Relaxed structures: Sc2SnN

One point defect at a time was put into Sc2SnN: N interstitial; Sn interstitial. The perfect cell has 32 atoms. Its lattice was held, and the atoms relaxed.

Sc2SnN (P63/mmc), relaxed in PBEsol:
{"group": "P6_3/mmc", "cell": {"a": 3.26, "c": 14.361}, "sites": [["N", "2a", 0, 0, 0], ["Sc", "4f", "1/3", "2/3", 0.5818], ["Sn", "2c", "1/3", "2/3", 0.25]]}

A neutral N interstitial in Sc2SnN (P63/mmc), 32-atom cell, relaxed in PBEsol:
{"group": "P3m1", "cell": {"a": 6.52, "c": 14.361}, "sites": [["N", "1a", 0, 0, 0.5088], ["N", "1a", 0, 0, 0.9971], ["N", "1c", "2/3", "1/3", 0.3616], ["N", "3d", 0.0005, 0.5002, 0.9991], ["N", "3d", 0.0045, 0.5023, 0.5094], ["Sc", "1b", "1/3", "2/3", 0.0828], ["Sc", "1b", "1/3", "2/3", 0.4238], ["Sc", "1c", "2/3", "1/3", 0.5912], ["Sc", "1c", "2/3", "1/3", 0.9183], ["Sc", "3d", 0.166, 0.332, 0.588], ["Sc", "3d", 0.1679, 0.3358, 0.9177], ["Sc", "3d", 0.3266, 0.1633, 0.079], ["Sc", "3d", 0.3436, 0.1718, 0.4235], ["Sn", "1b", "1/3", "2/3", 0.7527], ["Sn", "1c", "2/3", "1/3", 0.2244], ["Sn", "3d", 0.1656, 0.3313, 0.2491], ["Sn", "3d", 0.3332, 0.1666, 0.7535]]}

A neutral N interstitial in Sc2SnN (P63/mmc), 32-atom cell, relaxed in r2SCAN:
{"group": "P3m1", "cell": {"a": 6.59, "c": 14.412}, "sites": [["N", "1a", 0, 0, 0.5087], ["N", "1a", 0, 0, 0.9974], ["N", "1c", "2/3", "1/3", 0.3625], ["N", "3d", 0.0001, 0.5001, 0.9991], ["N", "3d", 0.0057, 0.5028, 0.5093], ["Sc", "1b", "1/3", "2/3", 0.0833], ["Sc", "1b", "1/3", "2/3", 0.4231], ["Sc", "1c", "2/3", "1/3", 0.5915], ["Sc", "1c", "2/3", "1/3", 0.9179], ["Sc", "3d", 0.1658, 0.3316, 0.5881], ["Sc", "3d", 0.168, 0.336, 0.9175], ["Sc", "3d", 0.3265, 0.1633, 0.0796], ["Sc", "3d", 0.3441, 0.172, 0.4227], ["Sn", "1b", "1/3", "2/3", 0.7527], ["Sn", "1c", "2/3", "1/3", 0.2254], ["Sn", "3d", 0.1657, 0.3314, 0.2489], ["Sn", "3d", 0.3329, 0.1664, 0.7534]]}

A neutral Sn interstitial in Sc2SnN (P63/mmc), 32-atom cell, relaxed in PBEsol:
{"group": "P3", "cell": {"a": 6.52, "c": 14.361}, "sites": [["N", "1c", "2/3", "1/3", 0.5099], ["N", "1c", "2/3", "1/3", 0.9999], ["N", "3d", 0.1664, 0.3328, 0.5061], ["N", "3d", 0.1666, 0.8293, 0.9952], ["Sc", "1a", 0, 0, 0.0688], ["Sc", "1a", 0, 0, 0.4239], ["Sc", "1b", "1/3", "2/3", 0.5874], ["Sc", "1b", "1/3", "2/3", 0.9172], ["Sc", "3d", 0.0005, 0.5031, 0.4266], ["Sc", "3d", 0.3328, 0.1657, 0.5873], ["Sc", "3d", 0.3365, 0.1689, 0.916], ["Sc", "3d", 0.4908, 0.0007, 0.0809], ["Sn", "1a", 0, 0, 0.7522], ["Sn", "1b", "1/3", "2/3", 0.2669], ["Sn", "1c", "2/3", "1/3", 0.2731], ["Sn", "3d", 0.2411, 0.2352, 0.2384], ["Sn", "3d", 0.4981, 0.4981, 0.7517]]}
